Relaxed structures from a DFT study of the etch step *OH + *OH → *O + H2O(g) (H2O forming from OH and a neighbouring OH; once the site has reacted with 2 HF) on bare monoclinic HfO2(001)

They can include metastable forms and reference structures, such as a clean host or a free molecule. Learned potentials proposed many of the starting structures, and made any amorphous part.

A slab (32 Hf and 64 O atoms), relaxed in r2SCAN+rVV10 with the first 24 atoms held:
96
Lattice="10.179 0 0 0 10.3684 0 0 0 22.5" pbc="T T F"
O 4.043 3.686 6
O 9.132 3.686 6
O 4.043 8.87 6
O 9.132 8.87 6
O 1.29 1.035 6.263
O 6.38 1.035 6.263
O 1.29 6.219 6.263
O 6.38 6.219 6.263
Hf 2.806 4.949 6.895
Hf 7.896 4.949 6.895
Hf 2.806 10.133 6.895
Hf 7.896 10.133 6.895
Hf 0.106 2.399 7.099
Hf 5.196 2.399 7.099
Hf 0.106 7.583 7.099
Hf 5.196 7.583 7.099
O 1.55 3.67 7.667
O 6.64 3.67 7.667
O 1.55 8.854 7.667
O 6.64 8.854 7.667
O 3.633 1.3 7.998
O 8.723 1.3 7.998
O 3.633 6.484 7.998
O 8.723 6.484 7.998
O 3.924 3.966 8.596
O 9.013 3.966 8.596
O 3.924 9.15 8.596
O 9.014 9.15 8.596
O 0.876 1.598 8.983
O 5.965 1.598 8.983
O 0.876 6.782 8.984
O 5.965 6.782 8.983
Hf 2.461 2.817 9.473
Hf 7.55 2.817 9.473
Hf 2.46 8.001 9.473
Hf 7.55 8.001 9.473
Hf 4.745 0.239 9.817
Hf 9.834 0.24 9.817
Hf 4.744 5.424 9.817
Hf 9.834 5.424 9.817
O 1.226 4.176 10.295
O 6.315 4.176 10.295
O 1.226 9.36 10.295
O 6.315 9.36 10.295
O 3.2 1.325 10.724
O 8.289 1.325 10.724
O 3.2 6.509 10.724
O 8.289 6.509 10.724
O 3.585 3.866 11.215
O 8.674 3.867 11.215
O 3.585 9.051 11.215
O 8.674 9.051 11.214
O 0.469 1.015 11.643
O 5.559 1.015 11.643
O 0.469 6.199 11.643
O 5.559 6.2 11.643
Hf 2.04 4.951 12.122
Hf 7.129 4.952 12.121
Hf 2.04 10.136 12.121
Hf 7.13 10.135 12.122
Hf 4.324 2.374 12.466
Hf 9.414 2.374 12.466
Hf 4.324 7.558 12.466
Hf 9.414 7.558 12.466
O 0.819 3.593 12.955
O 5.908 3.594 12.955
O 0.819 8.777 12.955
O 5.909 8.777 12.955
O 2.86 1.225 13.342
O 7.951 1.223 13.342
O 2.861 6.408 13.342
O 7.95 6.409 13.342
O 3.151 3.891 13.941
O 8.241 3.891 13.942
O 3.151 9.075 13.942
O 8.241 9.075 13.942
O 0.143 1.524 14.272
O 5.233 1.524 14.272
O 0.143 6.708 14.272
O 5.232 6.708 14.272
Hf 1.587 2.794 14.84
Hf 6.674 2.797 14.841
Hf 1.585 7.981 14.84
Hf 6.677 7.978 14.84
Hf 3.977 0.243 15.043
Hf 9.063 0.245 15.043
Hf 3.974 5.429 15.043
Hf 9.066 5.427 15.044
O 0.405 4.158 15.675
O 5.491 4.159 15.676
O 0.401 9.344 15.675
O 5.494 9.342 15.675
O 2.74 1.505 15.938
O 7.827 1.508 15.938
O 2.738 6.692 15.937
O 7.829 6.689 15.938

A slab (1 F, 1 H, 32 Hf and 64 O atoms), relaxed in r2SCAN+rVV10 with the first 24 atoms held:
98
Lattice="10.179 0 0 0 10.3684 0 0 0 22.5" pbc="T T F"
O 4.043 3.686 6
O 9.132 3.686 6
O 4.043 8.87 6
O 9.132 8.87 6
O 1.29 1.035 6.263
O 6.38 1.035 6.263
O 1.29 6.219 6.263
O 6.38 6.219 6.263
Hf 2.806 4.949 6.895
Hf 7.896 4.949 6.895
Hf 2.806 10.133 6.895
Hf 7.896 10.133 6.895
Hf 0.106 2.399 7.099
Hf 5.196 2.399 7.099
Hf 0.106 7.583 7.099
Hf 5.196 7.583 7.099
O 1.55 3.67 7.667
O 6.64 3.67 7.667
O 1.55 8.854 7.667
O 6.64 8.854 7.667
O 3.633 1.3 7.998
O 8.723 1.3 7.998
O 3.633 6.484 7.998
O 8.723 6.484 7.998
O 3.932 3.97 8.565
O 9.014 3.963 8.606
O 3.927 9.141 8.586
O 9.013 9.16 8.599
O 0.875 1.591 8.986
O 5.968 1.594 8.972
O 0.875 6.773 8.998
O 5.965 6.785 8.984
Hf 2.479 2.8 9.45
Hf 7.551 2.808 9.479
Hf 2.463 7.998 9.473
Hf 7.556 7.993 9.472
Hf 4.768 0.217 9.808
Hf 9.818 0.253 9.825
Hf 4.739 5.422 9.808
Hf 9.843 5.407 9.835
O 1.206 4.121 10.323
O 6.339 4.202 10.278
O 6.322 9.33 10.314
O 1.211 9.363 10.295
O 3.216 1.301 10.699
O 8.275 1.308 10.714
O 3.178 6.489 10.73
O 8.289 6.496 10.733
O 3.608 3.854 11.11
O 8.698 3.868 11.246
O 3.564 9.018 11.188
O 8.672 9.038 11.216
O 5.599 1.012 11.595
O 0.473 1.049 11.687
O 0.45 6.168 11.684
O 5.534 6.197 11.656
Hf 2.065 4.911 12.108
Hf 7.139 4.979 12.106
Hf 2.033 10.11 12.088
Hf 7.151 10.157 12.13
Hf 4.38 2.403 12.384
Hf 9.488 2.453 12.54
Hf 4.27 7.525 12.499
Hf 9.399 7.553 12.473
O 5.999 3.542 12.873
O 0.77 8.795 12.947
O 5.768 8.903 12.984
O 0.861 3.656 13.112
O 2.872 1.247 13.281
O 8.021 1.275 13.335
O 7.823 6.516 13.347
O 2.78 6.356 13.366
O 3.341 3.811 13.711
O 3.101 9.05 13.862
O 8.169 9.142 13.916
O 8.232 3.987 13.998
O 5.272 1.512 14.197
O 5.107 6.75 14.309
O 0.167 1.66 14.443
O 0.033 6.744 14.356
Hf 1.97 2.514 14.726
Hf 6.661 2.829 14.815
Hf 6.579 8.018 14.792
Hf 4.151 0.077 14.931
Hf 1.506 8.037 14.864
Hf 9.026 0.305 15.048
Hf 3.804 5.376 15.086
Hf 8.795 5.627 15.121
O 5.47 4.201 15.593
O 0.313 9.389 15.689
O 5.534 9.341 15.792
O 2.876 1.178 15.896
O 7.757 1.519 15.937
O 2.704 6.866 15.931
O 2.258 4.123 15.992
O 7.623 6.856 16.019
F 9.807 4.647 16.469
H 1.566 4.5 16.554

A slab (2 F, 2 H, 32 Hf and 64 O atoms), relaxed in r2SCAN+rVV10 with the first 24 atoms held:
100
Lattice="10.179 0 0 0 10.3684 0 0 0 22.5" pbc="T T F"
O 4.043 3.686 6
O 9.132 3.686 6
O 4.043 8.87 6
O 9.132 8.87 6
O 1.29 1.035 6.263
O 6.38 1.035 6.263
O 1.29 6.219 6.263
O 6.38 6.219 6.263
Hf 2.806 4.949 6.895
Hf 7.896 4.949 6.895
Hf 2.806 10.133 6.895
Hf 7.896 10.133 6.895
Hf 0.106 2.399 7.099
Hf 5.196 2.399 7.099
Hf 0.106 7.583 7.099
Hf 5.196 7.583 7.099
O 1.55 3.67 7.667
O 6.64 3.67 7.667
O 1.55 8.854 7.667
O 6.64 8.854 7.667
O 3.633 1.3 7.998
O 8.723 1.3 7.998
O 3.633 6.484 7.998
O 8.723 6.484 7.998
O 3.931 3.97 8.567
O 9.017 3.968 8.602
O 3.927 9.141 8.573
O 9.019 9.158 8.594
O 0.876 1.589 8.989
O 5.963 1.604 8.979
O 0.873 6.774 8.995
O 5.957 6.791 8.997
Hf 2.476 2.806 9.456
Hf 7.556 2.811 9.474
Hf 2.467 7.993 9.466
Hf 7.564 7.988 9.467
Hf 4.769 0.21 9.796
Hf 9.819 0.249 9.827
Hf 4.745 5.411 9.818
Hf 9.835 5.416 9.837
O 1.205 4.141 10.313
O 6.353 4.21 10.271
O 1.203 9.344 10.308
O 6.346 9.353 10.282
O 3.201 1.281 10.71
O 8.275 1.31 10.717
O 3.171 6.479 10.737
O 8.281 6.495 10.735
O 3.6 3.83 11.11
O 3.576 9.004 11.149
O 8.7 3.873 11.232
O 8.691 9.039 11.208
O 5.577 0.98 11.599
O 0.467 1.054 11.684
O 0.46 6.208 11.689
O 5.512 6.16 11.685
Hf 2.071 4.935 12.096
Hf 7.146 4.979 12.11
Hf 2.066 10.132 12.064
Hf 7.15 10.148 12.111
Hf 4.363 2.36 12.402
Hf 9.478 2.457 12.524
Hf 4.254 7.527 12.498
Hf 9.427 7.589 12.496
O 5.981 3.528 12.843
O 5.828 8.807 12.9
O 0.762 8.879 13.016
O 0.831 3.697 13.079
O 2.804 1.262 13.311
O 7.96 1.322 13.33
O 7.861 6.534 13.339
O 2.787 6.346 13.398
O 3.34 3.807 13.683
O 3.13 9.088 13.763
O 8.163 9.178 13.879
O 8.205 4.018 13.978
O 5.219 1.493 14.214
O 0.109 1.699 14.436
O 0.072 6.827 14.428
O 5.081 6.774 14.353
Hf 1.911 2.579 14.713
Hf 6.645 2.791 14.767
Hf 6.586 8.042 14.758
Hf 1.487 8.247 14.906
Hf 8.948 0.362 15.033
Hf 3.873 5.274 15.024
Hf 4.028 0.082 15.058
Hf 8.815 5.658 15.103
O 5.462 4.186 15.573
O 0.162 9.44 15.699
O 5.6 9.417 15.72
O 2.929 1.466 15.927
O 2.222 4.233 15.918
O 7.71 1.565 15.959
O 2.7 6.784 16.038
O 7.617 6.858 15.996
F 2.779 9.247 16.282
H 1.532 4.64 16.46
F 9.806 4.65 16.455
H 3.114 7.323 16.723

A slab (2 F, 2 H, 32 Hf and 64 O atoms), relaxed in r2SCAN+rVV10 with the first 24 atoms held:
100
Lattice="10.179 0 0 0 10.3684 0 0 0 25" pbc="T T F"
O 4.043 3.686 6
O 9.132 3.686 6
O 4.043 8.87 6
O 9.132 8.87 6
O 1.29 1.035 6.263
O 6.38 1.035 6.263
O 1.29 6.219 6.263
O 6.38 6.219 6.263
Hf 2.806 4.949 6.895
Hf 7.896 4.949 6.895
Hf 2.806 10.133 6.895
Hf 7.896 10.133 6.895
Hf 0.106 2.399 7.099
Hf 5.196 2.399 7.099
Hf 0.106 7.583 7.099
Hf 5.196 7.583 7.099
O 1.55 3.67 7.667
O 6.64 3.67 7.667
O 1.55 8.854 7.667
O 6.64 8.854 7.667
O 3.633 1.3 7.998
O 8.723 1.3 7.998
O 3.633 6.484 7.998
O 8.723 6.484 7.998
O 3.931 3.97 8.567
O 9.017 3.968 8.602
O 3.927 9.14 8.573
O 9.019 9.158 8.594
O 0.876 1.589 8.989
O 5.963 1.604 8.978
O 0.873 6.773 8.995
O 5.957 6.791 8.996
Hf 2.477 2.806 9.456
Hf 7.556 2.81 9.474
Hf 2.467 7.992 9.466
Hf 7.564 7.987 9.467
Hf 4.77 0.21 9.796
Hf 9.819 0.248 9.828
Hf 4.745 5.411 9.818
Hf 9.836 5.415 9.837
O 1.206 4.14 10.314
O 6.353 4.21 10.271
O 1.204 9.344 10.308
O 6.347 9.352 10.282
O 3.202 1.281 10.71
O 8.275 1.309 10.716
O 3.171 6.479 10.737
O 8.281 6.494 10.735
O 3.6 3.829 11.11
O 3.576 9.004 11.15
O 8.701 3.872 11.232
O 8.691 9.038 11.209
O 5.578 0.98 11.599
O 0.468 1.054 11.684
O 0.46 6.207 11.689
O 5.513 6.16 11.685
Hf 2.071 4.934 12.096
Hf 7.147 4.978 12.11
Hf 2.066 10.132 12.064
Hf 7.151 10.147 12.111
Hf 4.364 2.359 12.402
Hf 9.479 2.457 12.525
Hf 4.255 7.527 12.498
Hf 9.428 7.588 12.496
O 5.982 3.527 12.843
O 5.83 8.806 12.9
O 0.764 8.876 13.016
O 0.832 3.697 13.08
O 2.804 1.262 13.311
O 7.961 1.321 13.33
O 7.862 6.533 13.339
O 2.788 6.346 13.398
O 3.341 3.806 13.683
O 3.131 9.087 13.763
O 8.164 9.177 13.879
O 8.207 4.016 13.978
O 5.219 1.492 14.214
O 0.11 1.699 14.437
O 0.074 6.825 14.428
O 5.082 6.773 14.352
Hf 1.912 2.578 14.713
Hf 6.645 2.79 14.767
Hf 6.587 8.041 14.758
Hf 1.488 8.246 14.907
Hf 8.949 0.361 15.033
Hf 3.875 5.274 15.024
Hf 4.029 0.08 15.058
Hf 8.816 5.657 15.103
O 5.463 4.185 15.573
O 0.164 9.44 15.699
O 5.601 9.415 15.721
O 2.931 1.465 15.926
O 2.224 4.233 15.919
O 7.711 1.564 15.96
O 2.701 6.783 16.039
O 7.618 6.856 15.996
F 2.78 9.246 16.282
H 1.535 4.639 16.462
F 9.806 4.647 16.455
H 3.115 7.323 16.723

A slab (2 F, 32 Hf and 63 O atoms), relaxed in r2SCAN+rVV10 with the first 24 atoms held:
97
Lattice="10.179 0 0 0 10.3684 0 0 0 25" pbc="T T F"
O 4.043 3.686 6
O 9.132 3.686 6
O 4.043 8.87 6
O 9.132 8.87 6
O 1.29 1.035 6.263
O 6.38 1.035 6.263
O 1.29 6.219 6.263
O 6.38 6.219 6.263
Hf 2.806 4.949 6.895
Hf 7.896 4.949 6.895
Hf 2.806 10.134 6.895
Hf 7.896 10.134 6.895
Hf 0.106 2.399 7.099
Hf 5.196 2.399 7.099
Hf 0.106 7.583 7.099
Hf 5.196 7.583 7.099
O 1.55 3.67 7.667
O 6.64 3.67 7.667
O 1.55 8.854 7.667
O 6.64 8.854 7.667
O 3.633 1.3 7.998
O 8.723 1.3 7.998
O 3.633 6.484 7.998
O 8.723 6.484 7.998
O 3.934 3.972 8.557
O 9.02 3.963 8.598
O 3.924 9.136 8.588
O 9.016 9.162 8.597
O 0.87 1.598 8.991
O 5.964 1.597 8.974
O 0.872 6.779 9.003
O 5.961 6.789 8.993
Hf 2.481 2.805 9.446
Hf 7.561 2.801 9.474
Hf 2.459 8.002 9.483
Hf 7.56 7.99 9.465
Hf 4.776 0.207 9.802
Hf 9.818 0.255 9.828
Hf 4.741 5.416 9.811
Hf 9.844 5.402 9.835
O 1.214 4.136 10.319
O 6.354 4.212 10.259
O 6.331 9.326 10.307
O 1.216 9.374 10.302
O 3.209 1.285 10.699
O 8.258 1.284 10.702
O 3.168 6.482 10.744
O 8.283 6.493 10.738
O 3.61 3.841 11.08
O 8.717 3.858 11.221
O 3.562 9.009 11.202
O 8.677 9.028 11.21
O 5.596 0.985 11.586
O 0.47 1.058 11.695
O 0.442 6.178 11.693
O 5.505 6.161 11.689
Hf 2.092 4.951 12.094
Hf 7.148 4.961 12.096
Hf 2.055 10.146 12.085
Hf 7.162 10.16 12.121
Hf 4.379 2.383 12.359
Hf 4.271 7.517 12.534
Hf 9.362 7.543 12.468
Hf 9.53 2.494 12.564
O 6.028 3.496 12.823
O 0.753 8.806 12.944
O 5.785 8.881 12.964
O 0.904 3.693 13.108
O 2.874 1.27 13.294
O 8.031 1.303 13.33
O 7.8 6.517 13.345
O 2.745 6.377 13.422
O 3.423 3.828 13.635
O 8.246 4.001 13.92
O 3.082 9.081 13.871
O 8.173 9.161 13.908
O 5.291 1.506 14.175
O 0.019 6.748 14.394
O 5.063 6.794 14.365
O 0.159 1.732 14.47
Hf 1.985 2.658 14.793
Hf 6.732 2.775 14.753
Hf 1.448 8.099 14.773
Hf 6.544 8.059 14.806
Hf 4.107 0.144 14.941
Hf 9.045 0.34 15.022
Hf 3.869 5.202 15.078
Hf 8.749 5.632 15.13
O 5.54 4.165 15.535
O 0.345 9.414 15.663
O 5.482 9.377 15.788
O 2.882 1.263 15.922
O 7.751 1.478 15.932
O 2.365 4.223 15.906
O 7.604 6.895 16.016
F 2.746 7.008 15.96
F 9.433 4.433 16.465

A slab (2 F, 32 Hf and 63 O atoms), relaxed in r2SCAN+rVV10 with the first 24 atoms held:
97
Lattice="10.179 0 0 0 10.3684 0 0 0 25" pbc="T T F"
O 4.04 3.69 6
O 9.13 3.69 6
O 4.04 8.87 6
O 9.13 8.87 6
O 1.29 1.03 6.26
O 6.38 1.03 6.26
O 1.29 6.22 6.26
O 6.38 6.22 6.26
Hf 2.81 4.95 6.89
Hf 7.9 4.95 6.89
Hf 2.81 10.13 6.89
Hf 7.9 10.13 6.89
Hf 0.11 2.4 7.1
Hf 5.2 2.4 7.1
Hf 0.11 7.58 7.1
Hf 5.2 7.58 7.1
O 1.55 3.67 7.67
O 6.64 3.67 7.67
O 1.55 8.85 7.67
O 6.64 8.85 7.67
O 3.63 1.3 8
O 8.72 1.3 8
O 3.63 6.48 8
O 8.72 6.48 8
O 3.936 3.969 8.555
O 9.021 3.961 8.596
O 3.924 9.135 8.587
O 9.015 9.16 8.596
O 0.869 1.597 8.989
O 5.964 1.596 8.972
O 0.87 6.777 9.002
O 5.959 6.788 8.992
Hf 2.481 2.804 9.445
Hf 7.561 2.802 9.474
Hf 2.458 8.001 9.484
Hf 7.559 7.99 9.466
Hf 4.775 0.207 9.801
Hf 9.816 0.254 9.826
Hf 4.739 5.414 9.811
Hf 9.842 5.401 9.835
O 1.212 4.135 10.318
O 6.353 4.212 10.259
O 6.329 9.325 10.307
O 1.213 9.372 10.302
O 3.208 1.284 10.699
O 8.26 1.287 10.704
O 3.167 6.481 10.744
O 8.282 6.493 10.738
O 3.609 3.84 11.079
O 8.715 3.859 11.22
O 3.559 9.008 11.201
O 8.674 9.028 11.21
O 5.595 0.986 11.584
O 0.47 1.058 11.693
O 0.441 6.178 11.692
O 5.504 6.161 11.688
Hf 2.089 4.948 12.093
Hf 7.146 4.961 12.096
Hf 2.053 10.145 12.085
Hf 7.158 10.158 12.122
Hf 4.377 2.382 12.358
Hf 4.268 7.515 12.534
Hf 9.361 7.542 12.467
Hf 9.527 2.49 12.559
O 6.024 3.497 12.823
O 0.749 8.808 12.945
O 5.781 8.881 12.964
O 0.9 3.69 13.106
O 2.872 1.268 13.293
O 8.027 1.302 13.33
O 7.798 6.519 13.344
O 2.743 6.374 13.421
O 3.418 3.826 13.633
O 8.24 4.003 13.92
O 3.079 9.079 13.871
O 8.169 9.162 13.908
O 5.288 1.505 14.174
O 0.017 6.749 14.392
O 5.061 6.792 14.364
O 0.155 1.73 14.468
Hf 1.981 2.656 14.791
Hf 6.727 2.777 14.753
Hf 1.443 8.101 14.774
Hf 6.541 8.058 14.805
Hf 4.104 0.143 14.939
Hf 9.04 0.341 15.022
Hf 3.863 5.202 15.076
Hf 8.747 5.632 15.13
O 5.534 4.164 15.534
O 0.34 9.414 15.664
O 5.479 9.376 15.788
O 2.878 1.261 15.92
O 7.748 1.48 15.932
O 2.36 4.221 15.903
O 7.6 6.894 16.015
F 2.742 7.007 15.958
F 9.43 4.435 16.467

A slab (2 F, 32 Hf and 63 O atoms), relaxed in r2SCAN+rVV10 with the first 24 atoms held:
97
Lattice="10.179 0 0 0 10.3684 0 0 0 25" pbc="T T F"
O 4.04 3.69 6
O 9.13 3.69 6
O 4.04 8.87 6
O 9.13 8.87 6
O 1.29 1.03 6.26
O 6.38 1.03 6.26
O 1.29 6.22 6.26
O 6.38 6.22 6.26
Hf 2.81 4.95 6.89
Hf 7.9 4.95 6.89
Hf 2.81 10.13 6.89
Hf 7.9 10.13 6.89
Hf 0.11 2.4 7.1
Hf 5.2 2.4 7.1
Hf 0.11 7.58 7.1
Hf 5.2 7.58 7.1
O 1.55 3.67 7.67
O 6.64 3.67 7.67
O 1.55 8.85 7.67
O 6.64 8.85 7.67
O 3.63 1.3 8
O 8.72 1.3 8
O 3.63 6.48 8
O 8.72 6.48 8
O 3.932 3.967 8.564
O 9.018 3.96 8.6
O 3.926 9.14 8.587
O 9.013 9.158 8.599
O 0.874 1.59 8.985
O 5.966 1.594 8.973
O 0.875 6.771 8.996
O 5.964 6.783 8.983
Hf 2.479 2.799 9.45
Hf 7.555 2.806 9.476
Hf 2.461 7.999 9.474
Hf 7.556 7.992 9.472
Hf 4.766 0.217 9.809
Hf 9.816 0.253 9.825
Hf 4.74 5.419 9.807
Hf 9.842 5.403 9.833
O 1.204 4.117 10.328
O 6.339 4.198 10.275
O 6.321 9.33 10.314
O 1.21 9.363 10.3
O 3.212 1.3 10.706
O 8.27 1.301 10.712
O 3.18 6.49 10.728
O 8.29 6.493 10.731
O 3.605 3.853 11.109
O 8.7 3.862 11.231
O 3.563 9.021 11.191
O 8.673 9.035 11.216
O 5.591 1.007 11.599
O 0.471 1.052 11.687
O 0.452 6.169 11.68
O 5.535 6.195 11.653
Hf 2.064 4.915 12.108
Hf 7.141 4.969 12.103
Hf 2.03 10.113 12.092
Hf 7.153 10.157 12.128
Hf 4.372 2.401 12.384
Hf 9.488 2.46 12.543
Hf 4.279 7.529 12.49
Hf 9.401 7.55 12.473
O 5.981 3.541 12.867
O 0.778 8.788 12.948
O 5.782 8.892 12.982
O 0.852 3.675 13.132
O 2.848 1.265 13.295
O 8.024 1.274 13.332
O 7.826 6.514 13.341
O 2.791 6.365 13.359
O 3.323 3.826 13.709
O 8.215 3.984 13.942
O 3.109 9.059 13.869
O 8.18 9.139 13.916
O 5.265 1.509 14.197
O 5.125 6.736 14.301
O 0.175 1.654 14.437
O 0.044 6.73 14.353
Hf 1.973 2.519 14.735
Hf 6.671 2.819 14.804
Hf 6.598 8.008 14.792
Hf 4.153 0.077 14.948
Hf 1.517 8.02 14.86
Hf 9.039 0.299 15.046
Hf 3.836 5.385 15.075
Hf 8.807 5.601 15.106
O 5.482 4.193 15.587
O 0.328 9.378 15.682
O 5.537 9.329 15.787
O 2.881 1.199 15.907
O 7.755 1.503 15.926
O 2.724 6.84 15.918
F 2.358 4.066 16.017
O 7.642 6.84 16.011
F 9.709 4.43 16.344

A slab (2 F, 32 Hf and 63 O atoms), relaxed in r2SCAN+rVV10 with the first 24 atoms held:
97
Lattice="10.179 0 0 0 10.3684 0 0 0 25" pbc="T T F"
O 4.043 3.686 6
O 9.132 3.686 6
O 4.043 8.87 6
O 9.132 8.87 6
O 1.29 1.035 6.263
O 6.38 1.035 6.263
O 1.29 6.219 6.263
O 6.38 6.219 6.263
Hf 2.806 4.949 6.895
Hf 7.896 4.949 6.895
Hf 2.806 10.133 6.895
Hf 7.896 10.133 6.895
Hf 0.106 2.399 7.099
Hf 5.196 2.399 7.099
Hf 0.106 7.583 7.099
Hf 5.196 7.583 7.099
O 1.55 3.67 7.667
O 6.64 3.67 7.667
O 1.55 8.854 7.667
O 6.64 8.854 7.667
O 3.633 1.3 7.998
O 8.723 1.3 7.998
O 3.633 6.484 7.998
O 8.723 6.484 7.998
O 3.93 3.977 8.566
O 9.024 3.967 8.598
O 3.93 9.133 8.563
O 9.023 9.159 8.583
O 0.869 1.605 8.991
O 5.955 1.606 8.98
O 0.873 6.773 9.004
O 5.953 6.788 9.013
Hf 2.475 2.815 9.456
Hf 7.567 2.792 9.468
Hf 2.467 8.001 9.471
Hf 7.575 7.976 9.454
Hf 4.782 0.188 9.787
Hf 9.812 0.256 9.82
Hf 4.746 5.401 9.834
Hf 9.846 5.402 9.843
O 1.216 4.145 10.346
O 6.366 4.212 10.258
O 6.349 9.328 10.276
O 1.219 9.376 10.287
O 8.224 1.25 10.672
O 3.206 1.273 10.699
O 8.282 6.48 10.744
O 3.168 6.483 10.768
O 3.603 3.823 11.095
O 3.586 9.001 11.133
O 8.726 3.842 11.216
O 8.692 9.014 11.18
O 5.57 0.93 11.601
O 0.455 1.088 11.677
O 0.46 6.207 11.698
O 5.474 6.101 11.751
Hf 2.083 10.194 12.036
Hf 7.15 4.927 12.103
Hf 2.109 4.991 12.112
Hf 7.173 10.141 12.09
Hf 4.352 2.324 12.374
Hf 4.262 7.547 12.527
Hf 9.368 7.561 12.473
Hf 9.567 2.529 12.589
O 6.017 3.446 12.81
O 5.856 8.78 12.906
O 0.73 8.893 12.939
O 0.907 3.764 13.149
O 2.773 1.335 13.307
O 8.032 1.308 13.305
O 7.832 6.488 13.342
O 2.747 6.416 13.498
O 3.451 3.806 13.619
O 3.115 9.158 13.669
O 8.249 3.969 13.899
O 8.2 9.151 13.859
O 5.216 1.427 14.208
O 0.048 6.801 14.414
O 5.026 6.846 14.449
O 0.162 1.778 14.483
Hf 6.749 2.644 14.697
Hf 1.454 8.224 14.719
Hf 1.985 2.727 14.836
Hf 6.598 8.049 14.792
Hf 9.056 0.347 14.982
Hf 4.088 5.085 14.997
Hf 4.022 0.039 15.058
Hf 8.804 5.603 15.093
O 5.687 4.09 15.549
O 0.28 9.443 15.64
O 5.621 9.441 15.732
O 2.876 1.351 15.942
O 7.77 1.445 15.935
O 2.525 4.36 15.905
O 7.636 6.837 15.995
F 2.922 8.64 16.084
F 9.72 4.407 16.304
